Relaxed crystal structures

Cu4SnO4 (P4/mmm), relaxed in r2SCAN+rVV10:
{"group": "P4/mmm", "cell": {"a": 6.147, "c": 2.87}, "sites": [["Cu", "4l", 0.3, 0, 0], ["Sn", "1d", 0.5, 0.5, 0.5], ["O", "4j", 0.299, 0.299, 0]]}

Cu4SnO4 (P2/c), relaxed in r2SCAN+rVV10:
{"group": "P2/c", "cell": {"a": 6.294, "b": 7.124, "c": 5.422, "beta": 107.59}, "sites": [["Sn", "2e", 0, 0.104, 0.25], ["O", "4g", 0.191, 0.9104, 0.1288], ["O", "4g", 0.1999, 0.3212, 0.1881], ["Cu", "2f", 0.5, 0.9111, 0.25], ["Cu", "2f", 0.5, 0.2851, 0.25], ["Cu", "4g", 0.204, 0.5171, 0.42]]}

Cu4SnO4 (Immm), relaxed in r2SCAN+rVV10:
{"group": "Immm", "cell": {"a": 8.799, "b": 8.345, "c": 3.168}, "sites": [["Sn", "2a", 0, 0, 0], ["O", "4e", 0.2259, 0, 0], ["O", "4h", 0, 0.1673, 0.5], ["Cu", "8n", 0.3499, 0.1733, 0]]}

Cu4SnO4 (P1), relaxed in r2SCAN+rVV10:
{"group": "P1", "cell": {"a": 4.876, "b": 3.217, "c": 50.401, "alpha": 89.88, "beta": 90.42, "gamma": 89.57}, "sites": [["Sn", "1a", 0, 0, 0], ["Sn", "1a", 0.5012, 0.4988, 0.046], ["Sn", "1a", 0.0056, -0.0027, 0.092], ["Sn", "1a", 0.5087, 0.4958, 0.138], ["Sn", "1a", 0.0125, -0.0057, 0.184], ["Sn", "1a", 0.5153, 0.4928, 0.2299], ["Sn", "1a", 0.0207, -0.0087, 0.2758], ["Sn", "1a", 0.5188, 0.4907, 0.3211], ["O", "1a", 0.2008, 0.4992, 0.982], ["O", "1a", 0.7533, 0.0019, 0.966], ["O", "1a", 0.7998, 0.5006, 0.0172], ["O", "1a", 0.307, 0.0002, 0.0281], ["O", "1a", 0.695, -0.0026, 0.064], ["O", "1a", 0.1936, 0.4971, 0.0737], ["O", "1a", 0.8174, 0.4975, 0.1103], ["O", "1a", 0.3192, -0.0028, 0.1196], ["O", "1a", 0.6983, -0.0056, 0.1564], ["O", "1a", 0.1981, 0.4941, 0.1655], ["O", "1a", 0.8269, 0.4944, 0.2025], ["O", "1a", 0.3292, -0.0058, 0.2113], ["O", "1a", 0.7017, -0.0086, 0.2488], ["O", "1a", 0.1986, 0.4913, 0.2567], ["O", "1a", 0.8454, 0.4906, 0.2956], ["O", "1a", 0.3509, -0.0085, 0.3013], ["O", "1a", 0.6911, -0.0287, 0.3439], ["O", "1a", 0.2288, 0.4691, 0.3492], ["O", "1a", 0.1304, 0.3015, 0.3974], ["O", "1a", 0.6437, 0.7851, 0.3965], ["O", "1a", 0.0732, 0.4273, 0.4474], ["O", "1a", 0.5726, 0.9243, 0.4471], ["O", "1a", 1.0104, 0.29, 0.4978], ["O", "1a", 0.5105, 0.7892, 0.4978], ["O", "1a", 0.9453, 0.4253, 0.5481], ["O", "1a", 0.4452, 0.9264, 0.5481], ["O", "1a", 0.8834, 0.2914, 0.5987], ["O", "1a", 0.3833, 0.7901, 0.5987], ["O", "1a", 0.8199, 0.4222, 0.649], ["O", "1a", 0.3167, 0.9291, 0.6489], ["O", "1a", 0.7307, 0.2516, 0.6991], ["O", "1a", 0.2324, 0.7144, 0.6975], ["Cu", "1a", 0.4107, 0.0986, 0.3727], ["Cu", "1a", 0.9308, 0.647, 0.3708], ["Cu", "1a", 0.3558, 0.6054, 0.4222], ["Cu", "1a", 0.8542, 0.1119, 0.4221], ["Cu", "1a", 0.2909, 0.1079, 0.4726], ["Cu", "1a", 0.7924, 0.6074, 0.4725], ["Cu", "1a", 0.2272, 0.6072, 0.523], ["Cu", "1a", 0.7285, 0.1082, 0.523], ["Cu", "1a", 0.1636, 0.1088, 0.5735], ["Cu", "1a", 0.665, 0.6079, 0.5734], ["Cu", "1a", 1.1004, 0.6075, 0.6239], ["Cu", "1a", 0.6013, 0.11, 0.6238], ["Cu", "1a", 1.0299, 0.0945, 0.6747], ["Cu", "1a", 0.5345, 0.595, 0.6735], ["Cu", "1a", 0.4803, 0.5105, 0.7263], ["Cu", "1a", 0.9806, 0.5129, 0.725], ["Cu", "1a", 0.2316, 1.0045, 0.7546], ["Cu", "1a", 0.7339, 1.0139, 0.7546], ["Cu", "1a", 0.4852, 0.5081, 0.7817], ["Cu", "1a", 0.9845, 0.5082, 0.7818], ["Cu", "1a", 0.2371, 1.0075, 0.8099], ["Cu", "1a", 0.737, 1.0066, 0.8101], ["Cu", "1a", 0.4889, 0.5059, 0.8379], ["Cu", "1a", 0.9893, 0.5059, 0.838], ["Cu", "1a", 0.241, 1.0046, 0.8657], ["Cu", "1a", 0.7415, 1.0048, 0.8658], ["Cu", "1a", 0.494, 0.5036, 0.8937], ["Cu", "1a", 0.9929, 0.5037, 0.8943], ["Cu", "1a", 0.2513, 1.0018, 0.921], ["Cu", "1a", 0.7396, 1.0032, 0.9213], ["Cu", "1a", 0.4936, 0.501, 0.9535], ["Cu", "1a", 1.0002, 0.5015, 0.9471]]}

Cu4SnO4 (P42/nmc), relaxed in r2SCAN+rVV10:
{"group": "P4_2/nmc", "origin": 2, "cell": {"a": 5.833, "c": 9.333}, "sites": [["Cu", "8e", 0, 0, 0], ["Sn", "2a", 0.75, 0.25, 0.75], ["O", "8g", 0.25, 0.0137, 0.1184]]}

Cu2O (Fd-3m), relaxed in r2SCAN+rVV10:
{"group": "Fd-3m", "origin": 2, "cell": {"a": 8.348}, "sites": [["O", "8a", 0.125, 0.125, 0.125], ["Cu", "16c", 0, 0, 0]]}

Cu4SnO4 (P1), relaxed in r2SCAN+rVV10:
{"group": "P1", "cell": {"a": 6.269, "b": 5.766, "c": 29.678, "alpha": 94.39, "beta": 88.11, "gamma": 122.8}, "sites": [["Sn", "1a", 0, 0, 0], ["Sn", "1a", 0.4859, -0.0297, -0.0032], ["Sn", "1a", -0.0067, 0.5147, 0.0783], ["Sn", "1a", 0.4975, 0.5136, 0.079], ["Sn", "1a", -0.0014, 0.0496, 0.1586], ["Sn", "1a", 0.5018, 0.0478, 0.1593], ["Sn", "1a", 0.0144, 0.5952, 0.2358], ["Sn", "1a", 0.4987, 0.58, 0.2425], ["O", "1a", 0.325, 0.1445, 0.9662], ["O", "1a", 0.8449, 0.1893, 0.9702], ["O", "1a", 0.1287, 0.7703, 0.0257], ["O", "1a", 0.6406, 0.7776, 0.0259], ["O", "1a", 0.143, 0.2982, 0.0505], ["O", "1a", 0.6352, 0.2875, 0.0495], ["O", "1a", 0.3506, 0.7326, 0.1079], ["O", "1a", 0.851, 0.7356, 0.1078], ["O", "1a", 0.3525, 0.2425, 0.1299], ["O", "1a", 0.8514, 0.2448, 0.1298], ["O", "1a", 0.1469, 0.8533, 0.1862], ["O", "1a", 0.6485, 0.8508, 0.1894], ["O", "1a", 0.1409, 0.3486, 0.2114], ["O", "1a", 0.6443, 0.3532, 0.2124], ["O", "1a", 0.3447, 0.7924, 0.2697], ["O", "1a", 0.8571, 0.7781, 0.2719], ["O", "1a", 0.3523, 0.3554, 0.3008], ["O", "1a", 0.7063, 0.0821, 0.3482], ["O", "1a", 0.0138, 0.7127, 0.3883], ["O", "1a", 0.366, 0.4333, 0.433], ["O", "1a", 0.6799, 0.0816, 0.4719], ["O", "1a", 0.0359, 0.8059, 0.5154], ["O", "1a", 0.3509, 0.4539, 0.5565], ["O", "1a", 0.7068, 0.1782, 0.599], ["O", "1a", 0.0228, 0.8258, 0.6394], ["O", "1a", 0.3785, 0.5499, 0.683], ["O", "1a", 0.6941, 0.1973, 0.7228], ["O", "1a", 0.0504, 0.9215, 0.7645], ["O", "1a", 0.3675, 0.5706, 0.807], ["O", "1a", 0.7206, 0.2946, 0.8535], ["O", "1a", 0.0417, -0.0508, 0.8873], ["O", "1a", 0.4069, 0.6958, 0.9369], ["Cu", "1a", -0.0755, 0.7218, 0.33], ["Cu", "1a", 0.4946, 0.689, 0.3413], ["Cu", "1a", 0.0344, 0.2316, 0.3265], ["Cu", "1a", 0.5172, 0.2022, 0.3241], ["Cu", "1a", 0.6919, 0.0851, 0.4098], ["Cu", "1a", 0.1915, 0.073, 0.4104], ["Cu", "1a", 0.6904, 0.5759, 0.411], ["Cu", "1a", 0.1908, 0.5701, 0.409], ["Cu", "1a", 0.3576, 0.445, 0.4946], ["Cu", "1a", 0.858, 0.4439, 0.4935], ["Cu", "1a", 0.3583, -0.0559, 0.4938], ["Cu", "1a", 0.8579, -0.0563, 0.4936], ["Cu", "1a", 0.0291, 0.8156, 0.5774], ["Cu", "1a", 0.5288, 0.8161, 0.5777], ["Cu", "1a", 0.0287, 0.3158, 0.5777], ["Cu", "1a", 0.5289, 0.316, 0.5777], ["Cu", "1a", 0.7005, 0.1876, 0.6609], ["Cu", "1a", 0.2008, 0.1882, 0.661], ["Cu", "1a", 0.7003, 0.6875, 0.661], ["Cu", "1a", 0.2006, 0.6875, 0.6611], ["Cu", "1a", 0.3745, 0.5608, 0.7451], ["Cu", "1a", 0.8723, 0.5588, 0.744], ["Cu", "1a", 0.373, 0.0599, 0.744], ["Cu", "1a", 0.8721, 0.0608, 0.7443], ["Cu", "1a", 0.0412, -0.069, 0.8261], ["Cu", "1a", 0.5445, -0.0668, 0.8302], ["Cu", "1a", 0.043, 0.4325, 0.8296], ["Cu", "1a", 0.5415, 0.4336, 0.8319], ["Cu", "1a", 0.8134, 0.2927, 0.9128], ["Cu", "1a", 0.2463, 0.3292, 0.9099], ["Cu", "1a", 0.7092, 0.784, 0.9072], ["Cu", "1a", 0.2133, 0.7839, 0.9031]]}

Cu4SnO4 (Pcca), relaxed in r2SCAN+rVV10:
{"group": "Pcca", "cell": {"a": 11.432, "b": 6.933, "c": 5.611}, "sites": [["Cu", "8f", 0.1252, 0.0154, 0.1206], ["Cu", "8f", 0.2335, 0.2821, 0.3908], ["Sn", "4c", 0, 0.6066, 0.25], ["O", "8f", 0.0939, 0.4069, 0.44], ["O", "8f", 0.1163, 0.1765, 0.856]]}
